Relaxed crystal structures

Mo2CdC (P63/mmc), relaxed in r2SCAN:
{"group": "P6_3/mmc", "cell": {"a": 3.063, "c": 14.281}, "sites": [["Mo", "4f", "1/3", "2/3", 0.5796], ["Cd", "2c", "1/3", "2/3", 0.25], ["C", "2a", 0, 0, 0]]}

Nb2CdC (P63/mmc), relaxed in r2SCAN:
{"group": "P6_3/mmc", "cell": {"a": 3.159, "c": 14.61}, "sites": [["Nb", "4f", "1/3", "2/3", 0.5813], ["Cd", "2c", "1/3", "2/3", 0.25], ["C", "2a", 0, 0, 0]]}
